Relaxed surfaces of La2Bi2O7 (Fd-3m)

Miller indices refer to the conventional cell with roughly a = 11.2 Å. A slab's termination, or an adsorbate's site, needn't be the most stable one. Unless it was free, the lattice is the bulk crystal's, which may come from another functional.

A (111) slab with C added as an adsorbate (Bi8CLa8O28), relaxed in RPBE with the first 30 atoms held:
45
Lattice="8.0281 0 0 -4.0141 6.9526 0 0 0 27.1111" pbc="T T F"
O 4.221 0.12 6.754
O 7.821 0.12 6.754
O 6.021 3.237 6.754
O 2.007 3.476 7.223
Bi 6.021 1.159 7.472
La 2.007 1.162 7.678
La 0.003 4.633 7.678
La 4.011 4.633 7.678
O -2.007 5.794 8.533
O -0.393 2.09 8.76
O 4.407 2.09 8.76
O 2.007 6.248 8.76
O 2.007 1.466 10.282
O 0.266 4.482 10.282
O 3.748 4.482 10.282
Bi 0 2.318 10.884
Bi 4.014 2.318 10.884
La -2.007 5.794 10.884
Bi 2.007 5.794 10.884
O 4.28 0.153 11.486
O 7.762 0.153 11.486
O 6.021 3.169 11.486
O 0.266 2.471 13.125
O 3.748 2.471 13.125
O 2.007 5.487 13.125
O -2.007 5.794 13.342
La 0 0 14.161
La 4.014 0 14.161
La -2.007 3.476 14.161
Bi 2.007 3.476 14.161
O 6.021 1.159 14.862
O 2.007 1.312 15.205
O 0.133 4.558 15.205
O 3.881 4.558 15.205
O -2.007 3.518 16.666
O -3.978 6.931 16.665
O -0.037 6.931 16.665
La 6.021 1.159 17.226
Bi 2.007 1.075 17.347
Bi -0.072 4.677 17.347
Bi 4.086 4.677 17.347
O 0.383 2.539 17.767
O 3.631 2.539 17.767
O 2.007 5.352 17.767
C -2.007 5.794 18.611

A (111) slab with C added as an adsorbate (Bi8CLa8O28), relaxed in RPBE with the first 32 atoms held:
45
Lattice="8.0281 0 0 -4.0141 6.9526 0 0 0 27.1111" pbc="T T F"
O 0.289 2.485 6.804
O 3.725 2.485 6.804
O 2.007 5.46 6.804
Bi 2.007 1.15 7.209
Bi -0.008 4.639 7.209
Bi 4.022 4.639 7.209
La 6.021 1.159 7.384
O -2.007 3.641 8.115
O -3.872 6.87 8.115
O -0.142 6.87 8.115
O 2.007 1.572 9.418
O 0.358 4.428 9.418
O 3.656 4.428 9.418
O 6.021 1.159 9.63
La 0 0 10.45
La 4.014 0 10.45
La -2.007 3.476 10.45
Bi 2.007 3.476 10.45
O -2.007 5.794 11.269
O 0.266 2.471 11.486
O 3.748 2.471 11.486
O 2.007 5.487 11.486
O 4.28 0.153 13.125
O 7.762 0.153 13.125
O 6.021 3.169 13.125
Bi 0 2.318 13.727
Bi 4.014 2.318 13.727
La -2.007 5.794 13.727
Bi 2.007 5.794 13.727
O 2.007 1.466 14.33
O 0.266 4.482 14.33
O 3.748 4.482 14.33
O -2.007 5.795 16.008
O -0.386 2.093 16.586
O 4.4 2.093 16.586
O 2.007 6.24 16.587
La 2.007 1.239 16.877
La 0.07 4.595 16.874
La 3.944 4.595 16.874
O 2.007 3.475 17.428
Bi 6.021 1.159 17.605
O -2.007 4.483 18.573
C -2.007 5.789 18.629
O -3.138 6.443 18.579
O -0.876 6.443 18.579
